Relaxed structures from a DFT study of interstitial H near the interface of nitrided SiO2 on 4H-SiC(11-20)

They can include metastable forms and reference structures, such as a clean host or a free molecule. Learned potentials proposed many of the starting structures, and made any amorphous part.

A periodic cell (C68H5N12O60Si107, charge +1), relaxed in r2SCAN:
252
Lattice="10.6618 0 0 0 10.0772 0 0.2082 1.0451 27.3764" pbc="T T T"
Si 2.621 0.151 0.588
C 2.713 2.13 0.554
Si 0.916 2.887 0.635
Si 8.018 0.387 0.724
Si 9.937 5.392 0.671
Si 6.194 7.812 0.706
C 6.298 9.689 0.69
N 0.867 4.646 0.84
Si 4.577 5.3 0.789
Si 0.925 7.84 0.765
N 0.993 9.606 0.84
N 7.859 2.155 0.895
Si 6.313 2.883 0.858
N 6.207 4.609 0.883
N 4.616 7.039 0.902
N 9.998 7.139 0.889
C 0.038 2.127 2.127
C 8.928 4.67 2.116
C 7.197 7.176 2.146
C 3.607 9.662 2.115
Si 0.069 0.236 2.17
Si 5.366 0.251 2.191
C 5.328 2.144 2.209
Si 3.566 2.757 2.205
Si 8.919 2.784 2.183
C 3.571 4.646 2.21
Si 1.803 5.279 2.201
Si 7.166 5.298 2.204
C 1.863 7.157 2.213
Si 3.633 7.754 2.208
Si 8.974 7.8 2.179
C 8.955 9.702 2.151
Si 2.709 0.22 3.71
Si 8.061 0.249 3.734
C 2.687 2.12 3.715
C 8.055 2.154 3.737
Si 0.911 2.757 3.725
C 0.926 4.648 3.74
C 6.274 4.664 3.746
Si 9.814 5.288 3.728
C 9.821 7.188 3.743
Si 6.287 7.803 3.733
C 0.929 9.69 3.732
C 6.275 9.696 3.717
Si 6.266 2.773 3.764
Si 4.483 5.282 3.764
C 4.506 7.18 3.759
Si 0.948 7.796 3.755
Si 0.051 0.242 5.282
Si 5.383 0.241 5.27
C 0.041 2.136 5.266
C 5.37 2.137 5.272
Si 3.589 2.756 5.275
Si 8.93 2.766 5.289
C 3.594 4.644 5.282
C 8.928 4.654 5.265
Si 1.816 5.278 5.286
Si 7.155 5.288 5.29
C 1.831 7.174 5.282
C 7.164 7.182 5.268
Si 3.609 7.8 5.292
Si 8.94 7.804 5.285
C 3.604 9.689 5.256
C 8.935 9.692 5.269
C 2.707 2.136 6.811
C 8.038 2.141 6.818
Si 0.93 2.761 6.817
Si 6.261 2.765 6.82
C 0.931 4.649 6.816
C 6.264 4.653 6.817
Si 4.486 5.281 6.826
Si 9.82 5.284 6.817
C 4.493 7.177 6.822
C 9.825 7.178 6.814
Si 0.94 7.8 6.822
Si 6.269 7.803 6.813
C 0.937 9.689 6.819
C 6.267 9.691 6.803
Si 2.711 10.32 6.814
Si 8.045 10.323 6.817
C 5.37 2.14 8.344
C 1.829 7.176 8.348
C 7.16 7.178 8.34
Si 5.377 10.323 8.347
C 10.704 2.136 8.351
Si 3.594 2.763 8.363
Si 8.927 2.762 8.366
C 8.928 4.65 8.35
C 3.596 4.651 8.354
Si 1.82 5.281 8.359
Si 7.154 5.285 8.358
Si 3.604 7.802 8.364
Si 8.936 7.801 8.354
C 3.6 9.692 8.351
C 8.934 9.69 8.351
Si 10.71 10.32 8.37
C 2.702 2.138 9.904
C 8.033 2.139 9.902
Si 0.923 2.757 9.901
Si 6.257 2.766 9.887
C 0.928 4.646 9.89
C 6.263 4.655 9.889
Si 4.488 5.284 9.895
Si 9.814 5.278 9.897
C 4.5 7.181 9.897
C 9.829 7.173 9.882
Si 0.945 7.798 9.889
Si 6.276 7.804 9.882
C 0.937 9.687 9.915
C 6.269 9.692 9.872
Si 2.713 10.319 9.906
Si 8.046 10.322 9.897
C 10.695 2.131 11.434
C 5.372 2.151 11.414
C 8.914 4.643 11.438
C 3.609 4.66 11.428
Si 1.823 5.27 11.426
Si 7.141 5.289 11.433
C 1.839 7.177 11.408
C 7.168 7.185 11.408
Si 3.62 7.802 11.445
Si 8.955 7.802 11.422
C 3.602 9.699 11.448
C 8.931 9.694 11.434
Si 5.389 10.326 11.409
Si 8.911 2.749 11.459
Si 3.583 2.768 11.452
Si 10.708 10.311 11.472
C 6.283 9.695 12.946
C 2.657 2.147 13.032
C 8.01 2.129 13.033
Si 0.881 2.724 13.007
Si 6.242 2.774 12.975
C 0.921 4.628 12.97
C 6.256 4.664 13.008
Si 4.471 5.293 12.993
Si 9.834 5.286 12.953
C 4.543 7.175 13.008
C 9.878 7.173 12.951
Si 0.985 7.791 12.969
Si 6.309 7.8 12.97
Si 2.696 10.34 13.001
Si 8.06 10.301 13.006
C 0.941 9.679 13.07
N 5.215 2.145 14.249
N 2.004 7.108 14.233
N 10.565 2.006 14.318
N 3.482 4.628 14.306
N 7.312 7.14 14.268
N 9 9.582 14.341
Si 1.871 5.373 14.407
Si 8.925 7.82 14.433
Si 5.337 10.459 14.367
Si 8.981 2.767 14.533
Si 3.634 2.876 14.464
C 8.987 4.67 14.538
Si 7.231 5.381 14.459
Si 3.579 7.824 14.475
C 3.641 9.689 14.477
Si 10.588 10.331 14.557
H 3.13 10.045 15.382
O 6.34 10.12 15.578
O 0.907 5.155 15.724
O 9.632 7.112 15.743
H 8.4 2.272 15.799
O 6.451 4.926 15.801
Si 9.967 5.501 15.909
O 4.174 7.318 15.899
O 3.136 2.521 15.992
O 0.432 9.891 16.072
O 4.145 4.683 17.123
Si 5.729 5.048 17.223
Si 6.384 10.015 17.159
Si 3.325 3.322 17.407
O 9.52 5.051 17.401
Si 4.631 7.592 17.422
O 5.127 9.117 17.621
O 7.766 9.336 17.583
Si 0.519 9.968 17.703
O 6.402 1.408 17.78
O 5.834 6.564 17.761
O 0.371 1.441 18.108
O 1.886 3.579 18.072
O 6.398 3.999 18.249
O 1.942 9.433 18.258
O 4.207 2.505 18.508
O 3.418 7.33 18.458
O 10.072 9.141 18.568
Si 5.816 2.566 18.71
Si 0.928 2.658 18.992
Si 9.858 5.016 18.978
Si 8.518 9.281 19.002
O 0.416 6.044 19.301
Si 2.732 8.504 19.327
O 10.31 3.535 19.443
O 7.876 8.023 19.791
O 8.607 5.483 19.911
O 8.26 10.586 19.945
O 3.924 9.32 20.051
O 6.291 2.329 20.224
O 1.801 2.14 20.252
O 1.779 7.902 20.496
Si 0.647 6.785 20.724
Si 8.426 6.865 20.756
Si 7.192 1.198 20.952
O 9.89 7.401 21.23
Si 4.549 9.777 21.458
O 6.134 10.14 21.453
Si 2.342 1.823 21.718
O 3.737 1.036 21.846
O 1.011 5.696 21.883
O 7.461 6.628 22.03
O 8.027 1.954 22.13
O 1.165 0.973 22.456
O 4.287 8.582 22.521
O 2.637 3.167 22.593
O 9.663 4.092 22.673
Si 8.294 3.271 23.034
O 6.968 4.218 22.956
Si 10.825 5.152 23.148
Si 6.827 5.808 23.277
O 5.288 6.304 23.557
Si 4.921 7.886 23.823
O 10.16 6.358 23.967
O 6.376 8.532 24.049
Si 1.005 10.848 24.047
Si 2.293 3.388 24.148
O 1.2 4.551 24.234
O 10.11 10.76 24.408
O 1.87 9.585 24.524
O 8.487 2.793 24.592
O 7.666 5.976 24.673
O 1.65 2.059 24.801
O 8.872 8.258 25.038
O 7.536 10.52 25.034
O 3.593 3.749 25.062
Si 9.081 6.657 25.107
O 3.988 8.221 25.12
Si 8.87 1.336 25.186
Si 7.414 8.926 25.191
Si 2.83 9.17 25.752
H 6.122 3.568 25.91
Si 3.896 4.034 26.605
O 9.517 6.12 26.574
O 6.892 8.384 26.617
O 3.384 10.493 26.596
O 5.622 3.484 26.744
O 9.165 1.328 26.771
H 0.405 3.611 26.767
O 4.126 5.619 26.834
O 1.885 8.364 26.792
H 5.962 11.054 27.17

A periodic cell (C68H5N12O60Si107, charge +1), relaxed in r2SCAN:
252
Lattice="10.6618 0 0 0 10.0772 0 0.2082 1.0451 27.3764" pbc="T T T"
Si 2.636 0.174 0.584
C 2.724 2.14 0.55
Si 0.957 2.896 0.63
Si 8.025 0.308 0.714
Si 9.956 5.398 0.672
Si 6.191 7.807 0.708
C 6.303 9.69 0.694
N 7.884 2.209 0.808
Si 6.188 2.902 0.781
N 0.877 4.654 0.848
Si 4.565 5.309 0.766
Si 0.94 7.848 0.763
N 1.003 9.614 0.842
N 6.201 4.629 0.889
N 4.614 7.053 0.903
N 10.008 7.144 0.887
C 0.048 2.136 2.127
C 8.935 4.683 2.12
C 7.203 7.178 2.149
C 3.618 9.671 2.12
Si 0.086 0.242 2.17
Si 5.374 0.259 2.203
C 5.368 2.147 2.235
Si 3.58 2.755 2.193
Si 8.961 2.819 2.238
C 3.583 4.65 2.212
Si 1.819 5.285 2.204
Si 7.159 5.297 2.204
C 1.872 7.164 2.216
Si 3.641 7.764 2.211
Si 8.982 7.791 2.181
C 8.966 9.703 2.152
Si 2.722 0.226 3.712
Si 8.065 0.244 3.738
C 2.704 2.126 3.717
C 8.055 2.152 3.72
Si 0.931 2.765 3.73
C 0.937 4.655 3.744
Si 9.828 5.299 3.737
C 9.831 7.195 3.746
Si 6.295 7.803 3.738
C 0.939 9.697 3.735
C 6.285 9.697 3.724
Si 6.266 2.782 3.769
C 6.283 4.669 3.754
Si 4.49 5.285 3.763
C 4.515 7.185 3.762
Si 0.96 7.803 3.756
Si 0.063 0.247 5.285
Si 5.392 0.246 5.277
C 0.052 2.142 5.266
C 5.383 2.142 5.281
Si 3.601 2.761 5.279
Si 8.942 2.771 5.288
C 3.604 4.65 5.286
C 8.938 4.658 5.266
Si 1.828 5.283 5.29
Si 7.163 5.293 5.295
C 1.841 7.18 5.284
C 7.174 7.186 5.272
Si 3.619 7.805 5.295
Si 8.948 7.808 5.289
C 3.614 9.694 5.26
C 8.945 9.698 5.27
C 2.717 2.141 6.814
C 8.048 2.145 6.814
Si 0.941 2.766 6.821
Si 6.27 2.77 6.826
C 0.941 4.654 6.82
C 6.274 4.658 6.822
Si 4.496 5.286 6.83
Si 9.83 5.288 6.822
C 4.503 7.182 6.825
C 9.835 7.182 6.816
Si 0.95 7.805 6.825
Si 6.279 7.807 6.818
C 0.947 9.694 6.822
C 6.277 9.695 6.808
Si 2.722 10.324 6.818
Si 8.054 10.327 6.821
C 5.381 2.145 8.349
C 7.171 7.183 8.344
C 10.714 2.14 8.353
Si 3.605 2.767 8.367
Si 8.938 2.766 8.367
C 3.606 4.655 8.358
C 8.938 4.654 8.353
Si 1.83 5.286 8.363
Si 7.164 5.29 8.364
C 1.839 7.181 8.35
Si 3.614 7.807 8.368
Si 8.946 7.805 8.358
C 3.61 9.696 8.355
C 8.944 9.694 8.352
Si 5.387 10.328 8.353
Si 10.721 10.324 8.373
C 2.713 2.142 9.908
C 8.044 2.143 9.902
Si 0.933 2.761 9.905
Si 6.267 2.771 9.892
C 0.939 4.65 9.893
C 6.273 4.659 9.894
Si 4.499 5.289 9.9
Si 9.824 5.282 9.902
C 4.51 7.185 9.9
C 9.839 7.177 9.885
Si 0.956 7.802 9.893
Si 6.286 7.808 9.887
C 0.948 9.691 9.918
C 6.279 9.696 9.877
Si 2.724 10.323 9.911
Si 8.057 10.326 9.9
C 10.706 2.136 11.437
C 5.383 2.155 11.419
C 8.924 4.647 11.442
C 3.619 4.663 11.432
Si 1.833 5.274 11.431
Si 7.152 5.293 11.438
C 1.85 7.181 11.412
C 7.178 7.189 11.412
Si 8.965 7.806 11.426
C 8.941 9.698 11.437
Si 5.399 10.33 11.415
Si 3.594 2.772 11.458
Si 8.922 2.753 11.462
Si 3.631 7.806 11.45
C 3.612 9.703 11.452
Si 10.719 10.315 11.477
C 6.294 9.699 12.95
C 8.021 2.133 13.036
C 2.668 2.151 13.036
Si 0.892 2.728 13.011
Si 6.253 2.778 12.98
C 0.931 4.632 12.974
C 6.266 4.668 13.013
Si 4.482 5.297 12.998
Si 9.845 5.29 12.959
C 4.553 7.179 13.012
C 9.888 7.177 12.954
Si 0.996 7.795 12.973
Si 6.319 7.804 12.976
Si 2.707 10.343 13.006
Si 8.071 10.305 13.01
C 0.952 9.683 13.074
N 2.014 7.112 14.235
N 10.575 2.01 14.322
N 5.226 2.148 14.253
N 3.492 4.632 14.31
N 7.323 7.144 14.272
N 9.011 9.585 14.344
Si 1.882 5.377 14.412
Si 8.936 7.823 14.437
Si 5.349 10.462 14.373
Si 8.992 2.771 14.537
Si 3.645 2.879 14.471
C 8.998 4.674 14.543
Si 7.241 5.385 14.465
Si 3.59 7.827 14.48
C 3.651 9.693 14.481
Si 10.6 10.334 14.563
H 3.141 10.048 15.387
O 6.352 10.122 15.582
O 0.918 5.159 15.728
O 9.644 7.116 15.745
H 8.409 2.274 15.802
O 6.459 4.931 15.805
Si 9.978 5.505 15.916
O 4.184 7.318 15.902
O 3.147 2.522 15.996
O 0.444 9.893 16.075
O 4.155 4.682 17.127
Si 5.738 5.049 17.229
Si 6.394 10.014 17.165
Si 3.336 3.32 17.415
O 9.533 5.056 17.407
Si 4.637 7.594 17.427
O 5.133 9.119 17.621
O 7.772 9.328 17.589
Si 0.529 9.969 17.709
O 6.415 1.408 17.783
O 5.841 6.565 17.767
O 0.376 1.443 18.111
O 1.897 3.574 18.078
O 6.409 3.999 18.25
O 1.955 9.441 18.264
O 4.221 2.504 18.512
O 3.421 7.333 18.459
O 10.081 9.138 18.568
Si 5.83 2.565 18.716
Si 0.935 2.656 18.999
Si 9.868 5.018 18.986
Si 8.528 9.275 19.008
O 0.428 6.042 19.313
Si 2.742 8.508 19.333
O 10.318 3.534 19.445
O 7.889 8.019 19.8
O 8.615 5.483 19.914
O 8.269 10.582 19.945
O 3.942 9.312 20.059
O 6.31 2.33 20.228
O 1.804 2.136 20.259
O 1.784 7.91 20.499
Si 0.66 6.787 20.734
Si 8.433 6.859 20.768
Si 7.206 1.198 20.957
O 9.9 7.393 21.241
Si 4.559 9.777 21.468
O 6.144 10.144 21.46
Si 2.345 1.822 21.728
O 3.739 1.033 21.847
O 1.042 5.709 21.896
O 7.469 6.621 22.04
O 8.055 1.946 22.13
O 1.169 0.964 22.462
O 4.304 8.583 22.535
O 2.631 3.161 22.605
O 9.681 4.112 22.644
O 6.999 4.209 22.945
Si 8.325 3.272 23.023
Si 0.184 5.152 23.151
Si 6.838 5.788 23.286
O 5.304 6.3 23.561
Si 4.943 7.879 23.83
O 10.184 6.357 23.98
O 6.402 8.525 24.05
Si 1.033 10.832 24.054
Si 2.307 3.384 24.169
O 1.196 4.535 24.244
O 10.146 10.696 24.443
O 1.92 9.579 24.515
O 8.586 2.784 24.568
O 7.686 5.969 24.674
O 1.649 2.051 24.813
O 7.568 10.509 25.042
O 3.596 3.747 25.067
Si 9.096 6.644 25.11
O 4.025 8.222 25.138
O 8.892 8.245 25.072
Si 8.901 1.321 25.163
Si 7.433 8.915 25.194
Si 2.862 9.171 25.758
Si 4.021 4.009 26.591
O 9.516 6.089 26.588
O 6.9 8.391 26.624
O 3.4 10.494 26.608
O 9.17 1.376 26.767
O 5.586 3.493 26.814
H 0.402 3.627 26.781
O 4.104 5.634 26.833
O 1.897 8.373 26.791
H 5.983 11.085 27.175
H 8.565 3.557 27.323

A periodic cell (C68H5N12O60Si107, charge +1), relaxed in r2SCAN:
252
Lattice="10.6618 0 0 0 10.0772 0 0.2082 1.0451 27.3764" pbc="T T T"
Si 2.638 0.167 0.6
C 2.729 2.129 0.556
Si 0.951 2.875 0.637
Si 8.019 0.395 0.731
Si 9.97 5.385 0.719
Si 6.205 7.812 0.713
C 6.307 9.683 0.69
Si 6.268 2.84 0.786
N 0.886 4.641 0.847
Si 4.589 5.285 0.776
Si 0.94 7.841 0.773
N 1.007 9.603 0.843
N 7.858 2.149 0.895
N 6.231 4.606 0.858
N 4.63 7.036 0.892
N 10.011 7.133 0.891
C 0.046 2.124 2.127
C 8.938 4.662 2.122
C 7.21 7.167 2.145
C 3.622 9.656 2.121
Si 0.08 0.235 2.172
Si 5.379 0.255 2.198
C 5.349 2.141 2.236
Si 3.585 2.74 2.203
Si 8.917 2.77 2.177
C 3.592 4.637 2.211
Si 1.829 5.271 2.206
Si 7.17 5.282 2.193
C 1.88 7.151 2.213
Si 3.651 7.751 2.206
Si 8.983 7.798 2.185
C 8.966 9.698 2.153
Si 2.722 0.215 3.712
Si 8.072 0.244 3.737
C 2.697 2.115 3.721
C 8.067 2.147 3.743
Si 0.922 2.749 3.724
C 0.941 4.642 3.743
C 6.288 4.656 3.744
Si 9.828 5.281 3.734
C 9.834 7.181 3.744
Si 6.3 7.796 3.734
C 0.942 9.684 3.735
C 6.289 9.688 3.722
Si 6.275 2.762 3.762
Si 4.499 5.272 3.762
C 4.52 7.172 3.758
Si 0.962 7.792 3.756
Si 0.063 0.237 5.284
Si 5.397 0.236 5.272
C 0.053 2.131 5.27
C 5.385 2.132 5.281
Si 3.603 2.748 5.276
Si 8.942 2.758 5.289
C 3.608 4.638 5.284
C 8.942 4.647 5.269
Si 1.831 5.271 5.287
Si 7.167 5.28 5.287
C 1.844 7.168 5.283
C 7.178 7.174 5.27
Si 3.623 7.794 5.29
Si 8.952 7.798 5.287
C 3.617 9.683 5.259
C 8.948 9.686 5.273
C 2.719 2.131 6.815
C 8.051 2.135 6.823
Si 0.943 2.754 6.818
Si 6.273 2.758 6.823
C 0.944 4.643 6.819
C 6.277 4.647 6.818
Si 4.499 5.275 6.826
Si 9.833 5.278 6.818
C 4.506 7.171 6.823
C 9.838 7.172 6.817
Si 0.953 7.794 6.822
Si 6.282 7.797 6.813
C 0.95 9.683 6.822
C 6.28 9.685 6.808
Si 2.725 10.314 6.815
Si 8.057 10.317 6.819
C 7.173 7.173 8.343
Si 5.39 10.318 8.348
C 5.383 2.135 8.35
C 10.716 2.13 8.354
Si 3.607 2.756 8.364
Si 8.94 2.756 8.367
C 3.609 4.645 8.357
C 8.941 4.644 8.354
Si 1.832 5.275 8.36
Si 7.167 5.28 8.358
C 1.841 7.17 8.351
Si 3.616 7.796 8.364
Si 8.949 7.795 8.355
C 3.612 9.686 8.355
C 8.947 9.684 8.355
Si 10.723 10.314 8.37
C 2.714 2.132 9.908
C 8.046 2.133 9.906
Si 0.935 2.751 9.902
Si 6.269 2.761 9.889
C 0.94 4.64 9.894
C 6.275 4.649 9.893
Si 4.5 5.279 9.895
Si 9.826 5.272 9.899
C 4.512 7.176 9.9
C 9.841 7.168 9.886
Si 0.957 7.792 9.89
Si 6.288 7.799 9.883
C 0.949 9.682 9.919
C 6.281 9.686 9.876
Si 2.725 10.314 9.907
Si 8.058 10.316 9.898
C 5.384 2.146 11.419
C 10.706 2.127 11.438
C 8.925 4.638 11.443
C 3.62 4.654 11.432
Si 1.834 5.265 11.428
Si 7.152 5.284 11.434
C 1.851 7.172 11.412
C 7.179 7.18 11.412
Si 3.631 7.797 11.446
Si 8.966 7.797 11.423
C 8.942 9.689 11.438
Si 5.4 10.321 11.41
Si 8.922 2.744 11.46
Si 3.595 2.763 11.453
C 3.613 9.694 11.452
Si 10.72 10.306 11.473
C 2.667 2.142 13.035
C 8.021 2.124 13.038
Si 0.892 2.72 13.008
Si 6.252 2.77 12.977
C 0.931 4.623 12.975
C 6.266 4.659 13.013
Si 4.481 5.288 12.995
Si 9.845 5.281 12.956
C 4.554 7.17 13.012
C 9.889 7.168 12.955
Si 0.996 7.786 12.97
Si 6.32 7.796 12.972
C 6.294 9.691 12.95
Si 2.707 10.334 13.002
Si 8.071 10.297 13.007
C 0.952 9.674 13.075
N 2.013 7.104 14.238
N 10.576 2.003 14.323
N 5.225 2.141 14.255
N 3.492 4.624 14.312
N 7.322 7.137 14.273
N 9.009 9.578 14.346
Si 1.88 5.368 14.41
Si 8.936 7.816 14.433
Si 5.348 10.455 14.367
Si 8.992 2.763 14.535
Si 3.643 2.872 14.463
C 8.997 4.667 14.545
Si 7.24 5.378 14.46
Si 3.589 7.818 14.474
C 3.652 9.684 14.481
Si 10.598 10.328 14.557
H 3.14 10.04 15.385
O 6.349 10.12 15.584
O 0.915 5.153 15.732
O 9.642 7.112 15.748
H 8.413 2.268 15.804
O 6.461 4.926 15.806
Si 9.976 5.501 15.912
O 4.181 7.31 15.903
O 3.141 2.517 15.993
O 0.434 9.897 16.081
O 4.152 4.679 17.131
Si 5.736 5.045 17.223
Si 6.387 10.007 17.161
Si 3.33 3.317 17.404
O 9.528 5.065 17.415
Si 4.637 7.587 17.422
O 5.127 9.114 17.625
O 7.759 9.31 17.594
Si 0.521 9.97 17.709
O 6.418 1.395 17.797
O 5.839 6.559 17.772
O 0.372 1.438 18.136
O 1.895 3.574 18.078
O 6.404 3.995 18.253
O 1.945 9.434 18.263
O 4.214 2.496 18.503
O 3.427 7.332 18.467
O 10.074 9.137 18.575
Si 5.82 2.561 18.708
Si 0.938 2.66 19.006
Si 9.872 5.024 18.986
Si 8.521 9.279 19.005
O 0.427 6.055 19.313
Si 2.745 8.513 19.325
O 10.322 3.545 19.454
O 7.886 8.031 19.828
O 8.629 5.494 19.943
O 8.258 10.588 19.939
O 3.931 9.335 20.052
O 6.289 2.332 20.23
O 1.811 2.158 20.273
O 1.805 7.91 20.507
Si 0.675 6.796 20.73
Si 8.468 6.882 20.774
Si 7.187 1.193 20.944
O 9.924 7.421 21.248
Si 4.546 9.789 21.462
O 6.134 10.137 21.457
Si 2.341 1.837 21.744
O 3.735 1.041 21.865
O 1.034 5.71 21.894
O 8.027 1.935 22.126
O 7.53 6.647 22.097
O 1.164 0.978 22.468
O 4.305 8.575 22.517
O 2.626 3.175 22.626
O 9.714 4.035 22.593
Si 8.355 3.233 23.019
O 7.042 4.223 22.973
Si 0.179 5.1 23.119
Si 6.784 5.783 23.213
O 5.291 6.297 23.558
Si 4.919 7.901 23.832
O 10.035 6.262 23.906
O 6.398 8.492 24.06
Si 1.02 10.846 24.062
Si 2.305 3.397 24.196
O 1.19 4.56 24.246
O 10.13 10.709 24.43
O 1.911 9.59 24.514
O 8.595 2.793 24.566
O 1.628 2.068 24.82
O 7.616 5.968 24.785
O 8.876 8.252 24.995
O 7.559 10.531 24.993
O 3.596 3.755 25.082
O 4.003 8.223 25.128
Si 8.903 1.333 25.195
Si 9.178 6.697 25.153
Si 7.423 8.953 25.193
H 7.092 5.704 25.568
Si 2.843 9.18 25.77
Si 4.041 3.991 26.619
O 9.546 6.122 26.587
O 6.938 8.381 26.616
O 3.396 10.492 26.605
O 9.17 1.305 26.775
O 5.612 3.494 26.803
H 0.418 3.619 26.774
O 4.131 5.625 26.825
O 1.877 8.366 26.78
H 5.972 11.078 27.179
